Relaxed structures: P-3m1 MgCl2(0001) on I4/mmm K2HgO2(110)

10 cells of MgCl2(0001) on 3 of K2HgO2(110), with [1-210] along [1-1-1]; the film is strained by +4.0% and −2.8% in the plane and −0.2% along its normal. The learned potential PET-MAD placed the film on the substrate, for up to three pairs of terminations. DFT then relaxed up to 6 Å on each side of the interface, with the rest of the substrate held and the rest of the film rigid, and the same atoms of each slab alone.

The interface (80 Cl, 21 Hg, 42 K, 40 Mg and 42 O atoms), relaxed in r2SCAN+rVV10:
225
Lattice="2.7266 6.994 0 -13.6329 6.994 0 0 0 53.76" pbc="T T F"
O -0.002 1.968 7.011
K -2.727 2.414 6.974
K -5.45 4.574 6.975
K 0.003 4.574 6.975
O -8.178 5.021 7.011
O -2.725 5.021 7.011
Hg -8.176 6.991 7.004
Hg -2.723 6.991 7.004
O -8.182 8.962 7.011
O -2.729 8.962 7.011
K -10.906 9.409 6.974
K -5.453 9.409 6.974
K -8.177 11.569 6.975
O -10.904 12.015 7.011
Hg -10.903 13.985 7.004
O -2.732 1.975 9.687
K -0.001 2.392 9.733
K -8.179 4.604 9.731
K -2.725 4.604 9.731
O -5.453 5.021 9.692
O 0.001 5.021 9.692
Hg -10.905 6.994 9.694
Hg -5.451 6.994 9.694
Hg 0.002 6.994 9.694
O -10.912 8.969 9.687
O -5.458 8.969 9.687
K -8.181 9.386 9.733
K -2.728 9.386 9.733
K -10.905 11.598 9.731
O -8.179 12.014 9.692
Hg 0 0 12.452
O 0 1.986 12.452
K -2.727 2.377 12.452
K -5.453 4.617 12.452
K 0 4.617 12.452
O -8.18 5.008 12.452
O -2.727 5.008 12.452
Hg -8.18 6.994 12.452
Hg -2.727 6.994 12.452
O -8.18 8.98 12.452
O -2.727 8.98 12.452
K -10.906 9.371 12.452
K -5.453 9.371 12.452
K -8.18 11.611 12.452
O -10.906 12.002 12.452
O -2.727 1.986 15.178
K 0 2.377 15.178
K -8.18 4.617 15.178
K -2.727 4.617 15.178
O -5.453 5.008 15.178
O 0 5.008 15.178
Hg -10.906 6.994 15.178
Hg -5.453 6.994 15.178
Hg 0 6.994 15.178
O -10.906 8.98 15.178
O -5.453 8.98 15.178
K -8.18 9.371 15.178
K -2.727 9.371 15.178
K -10.906 11.611 15.178
O -8.18 12.002 15.178
Hg 0 0 17.905
O 0 1.986 17.905
K -2.727 2.377 17.905
K -5.453 4.617 17.905
K 0 4.617 17.905
O -8.18 5.008 17.905
O -2.727 5.008 17.905
Hg -8.18 6.994 17.905
Hg -2.727 6.994 17.905
O -8.18 8.98 17.905
O -2.727 8.98 17.905
K -10.906 9.371 17.905
K -5.453 9.371 17.905
K -8.18 11.611 17.905
O -10.906 12.002 17.905
K 0.002 2.385 20.619
K -8.176 4.619 20.629
K -2.725 4.621 20.623
O 0.004 5.032 20.645
O -10.901 8.968 20.644
K -8.172 9.38 20.624
K -2.726 9.383 20.628
K -10.904 11.614 20.621
O -2.725 1.976 20.661
O -5.45 5.032 20.662
Hg -10.903 6.999 20.65
Hg -5.45 7.002 20.665
Hg 0.002 7.001 20.657
O -5.45 8.971 20.662
O -8.179 12.024 20.652
Hg -0.005 0.008 23.307
O 0.007 1.977 23.31
O -8.182 5.039 23.319
O -2.709 5.045 23.307
Hg -8.167 7.009 23.306
Hg -2.722 7.014 23.316
O -8.171 8.978 23.323
O -2.731 8.985 23.319
K -10.898 9.422 23.341
O -10.91 12.025 23.319
K -2.722 2.438 23.37
K -5.45 4.592 23.381
K 0.009 4.576 23.351
K -5.454 9.432 23.387
K -8.181 11.585 23.362
Cl -1.387 2.055 26.63
Cl -7.086 4.138 26.601
Cl -3.564 4.832 26.631
Cl -0.007 5.556 26.61
Cl -9.307 6.949 26.61
Cl -5.723 7.639 26.572
Cl -2.171 8.347 26.647
Cl -11.462 9.748 26.627
Cl -7.919 10.463 26.591
Cl -10.083 13.257 26.649
Mg -7.658 8.351 27.928
Mg -3.297 2.752 28.024
Mg 0.248 3.456 27.986
Mg -9.017 4.854 27.958
Mg -5.469 5.54 27.989
Mg -1.939 6.255 27.983
Mg 1.622 6.959 27.997
Mg -11.198 7.652 28.018
Mg -4.099 9.05 27.979
Mg -9.829 11.159 27.988
Cl 1.875 4.856 29.349
Cl -7.395 6.264 29.316
Cl -3.863 6.956 29.347
Cl -9.555 9.06 29.338
Cl -6.037 9.744 29.313
Cl 0.512 1.375 29.366
Cl -5.225 3.458 29.374
Cl -1.663 4.17 29.357
Cl -0.298 7.64 29.368
Cl -8.196 12.543 29.362
Cl -1.491 2.08 32.439
Cl -7.217 4.178 32.439
Cl -3.672 4.878 32.439
Cl -0.128 5.577 32.439
Cl -9.398 6.976 32.439
Cl -5.854 7.676 32.439
Cl -2.309 8.375 32.439
Cl -11.58 9.774 32.439
Cl -8.035 10.473 32.439
Cl -10.216 13.271 32.439
Mg -3.408 2.783 33.799
Mg 0.137 3.482 33.799
Mg -9.133 4.881 33.799
Mg -5.589 5.581 33.799
Mg -2.044 6.28 33.799
Mg 1.5 6.979 33.799
Mg -11.315 7.679 33.799
Mg -7.77 8.378 33.799
Mg -4.226 9.078 33.799
Mg -9.951 11.176 33.799
Cl 0.401 1.387 35.159
Cl -5.324 3.486 35.159
Cl -1.78 4.185 35.159
Cl 1.765 4.885 35.159
Cl -7.506 6.283 35.159
Cl -3.961 6.983 35.159
Cl -0.417 7.682 35.159
Cl -9.687 9.081 35.159
Cl -6.142 9.78 35.159
Cl -8.324 12.578 35.159
Cl -1.491 2.08 38.274
Cl -7.217 4.178 38.274
Cl -3.672 4.878 38.274
Cl -0.128 5.577 38.274
Cl -9.398 6.976 38.274
Cl -5.854 7.676 38.274
Cl -2.309 8.375 38.274
Cl -11.58 9.774 38.274
Cl -8.035 10.473 38.274
Cl -10.216 13.271 38.274
Mg -3.408 2.783 39.634
Mg 0.137 3.482 39.634
Mg -9.133 4.881 39.634
Mg -5.589 5.581 39.634
Mg -2.044 6.28 39.634
Mg 1.5 6.979 39.634
Mg -11.315 7.679 39.634
Mg -7.77 8.378 39.634
Mg -4.226 9.078 39.634
Mg -9.951 11.176 39.634
Cl 0.401 1.387 40.994
Cl -5.324 3.486 40.994
Cl -1.78 4.185 40.994
Cl 1.765 4.885 40.994
Cl -7.506 6.283 40.994
Cl -3.961 6.983 40.994
Cl -0.417 7.682 40.994
Cl -9.687 9.081 40.994
Cl -6.142 9.78 40.994
Cl -8.324 12.578 40.994
Cl -1.597 2.092 44.063
Cl -7.323 4.191 44.063
Cl -3.778 4.89 44.063
Cl -0.233 5.589 44.063
Cl -9.504 6.988 44.063
Cl -5.959 7.688 44.063
Cl -2.415 8.387 44.063
Cl -11.685 9.786 44.063
Cl -8.141 10.485 44.063
Cl -10.322 13.283 44.063
Mg -3.519 2.796 45.42
Mg 0.025 3.496 45.42
Mg -9.245 4.894 45.42
Mg -5.701 5.594 45.42
Mg -2.156 6.293 45.42
Mg 1.388 6.993 45.42
Mg -11.427 7.692 45.42
Mg -7.882 8.391 45.42
Mg -4.337 9.091 45.42
Mg -10.063 11.189 45.42
Cl 0.288 1.402 46.787
Cl -5.438 3.5 46.787
Cl -1.893 4.199 46.787
Cl 1.652 4.899 46.787
Cl -7.619 6.297 46.787
Cl -4.074 6.997 46.787
Cl -0.53 7.696 46.787
Cl -9.8 9.095 46.787
Cl -6.255 9.794 46.787
Cl -8.437 12.592 46.787

The strained slab of P-3m1 MgCl2(0001) alone (80 Cl and 40 Mg atoms), relaxed in r2SCAN+rVV10:
120
Lattice="2.7266 6.994 0 -13.6329 6.994 0 0 0 33.6" pbc="T T F"
Cl -1.363 2.067 6.721
Cl -7.089 4.165 6.723
Cl -3.543 4.864 6.722
Cl 0.001 5.563 6.722
Cl -9.27 6.963 6.722
Cl -5.725 7.661 6.721
Cl -2.18 8.361 6.724
Cl -11.451 9.761 6.722
Cl -7.908 10.459 6.722
Cl -10.088 13.258 6.723
Mg -3.282 2.773 8.09
Mg 0.262 3.472 8.091
Mg -9.009 4.871 8.091
Mg -5.463 5.569 8.091
Mg -1.919 6.269 8.092
Mg 1.625 6.97 8.091
Mg -11.19 7.669 8.091
Mg -7.645 8.368 8.091
Mg -4.101 9.066 8.091
Mg -9.827 11.166 8.091
Cl -5.202 3.473 9.449
Cl 1.886 4.873 9.45
Cl -7.384 6.271 9.45
Cl -9.565 9.069 9.449
Cl -8.203 12.567 9.45
Cl 0.523 1.375 9.45
Cl -1.658 4.173 9.451
Cl -3.838 6.97 9.451
Cl -0.296 7.671 9.45
Cl -6.021 9.769 9.451
Cl -1.484 2.086 12.531
Cl -7.21 4.184 12.531
Cl -3.666 4.884 12.531
Cl -0.121 5.583 12.531
Cl -9.391 6.982 12.531
Cl -5.847 7.681 12.531
Cl -2.302 8.381 12.531
Cl -11.573 9.78 12.531
Cl -8.028 10.479 12.531
Cl -10.209 13.277 12.531
Mg -3.401 2.789 13.891
Mg 0.144 3.488 13.891
Mg -9.126 4.887 13.891
Mg -5.582 5.587 13.891
Mg -2.037 6.286 13.891
Mg 1.507 6.985 13.891
Mg -11.308 7.685 13.891
Mg -7.763 8.384 13.891
Mg -4.219 9.084 13.891
Mg -9.944 11.182 13.891
Cl 0.408 1.393 15.251
Cl -5.317 3.492 15.251
Cl -1.773 4.191 15.251
Cl 1.772 4.891 15.251
Cl -7.499 6.289 15.251
Cl -3.954 6.989 15.251
Cl -0.41 7.688 15.251
Cl -9.68 9.087 15.251
Cl -6.135 9.786 15.251
Cl -8.317 12.584 15.251
Cl -1.484 2.086 18.366
Cl -7.21 4.184 18.366
Cl -3.666 4.884 18.366
Cl -0.121 5.583 18.366
Cl -9.391 6.982 18.366
Cl -5.847 7.681 18.366
Cl -2.302 8.381 18.366
Cl -11.573 9.78 18.366
Cl -8.028 10.479 18.366
Cl -10.209 13.277 18.366
Mg -3.401 2.789 19.726
Mg 0.144 3.488 19.726
Mg -9.126 4.887 19.726
Mg -5.582 5.587 19.726
Mg -2.037 6.286 19.726
Mg 1.507 6.985 19.726
Mg -11.308 7.685 19.726
Mg -7.763 8.384 19.726
Mg -4.219 9.084 19.726
Mg -9.944 11.182 19.726
Cl 0.408 1.393 21.085
Cl -5.317 3.492 21.085
Cl -1.773 4.191 21.085
Cl 1.772 4.891 21.085
Cl -7.499 6.289 21.085
Cl -3.954 6.989 21.085
Cl -0.41 7.688 21.085
Cl -9.68 9.087 21.085
Cl -6.135 9.786 21.085
Cl -8.317 12.584 21.085
Cl -1.59 2.098 24.154
Cl -7.316 4.197 24.154
Cl -3.771 4.896 24.154
Cl -0.227 5.595 24.154
Cl -9.497 6.994 24.154
Cl -5.952 7.694 24.154
Cl -2.408 8.393 24.154
Cl -11.678 9.792 24.154
Cl -8.134 10.491 24.154
Cl -10.315 13.289 24.154
Mg -3.512 2.802 25.512
Mg 0.032 3.502 25.512
Mg -9.238 4.9 25.512
Mg -5.694 5.6 25.512
Mg -2.149 6.299 25.512
Mg 1.395 6.999 25.512
Mg -11.419 7.698 25.512
Mg -7.875 8.397 25.512
Mg -4.33 9.097 25.512
Mg -10.056 11.195 25.512
Cl 0.295 1.408 26.879
Cl -5.431 3.506 26.879
Cl -1.886 4.205 26.879
Cl 1.659 4.905 26.879
Cl -7.612 6.303 26.879
Cl -4.067 7.003 26.879
Cl -0.523 7.702 26.879
Cl -9.793 9.101 26.879
Cl -6.248 9.8 26.879
Cl -8.43 12.598 26.879
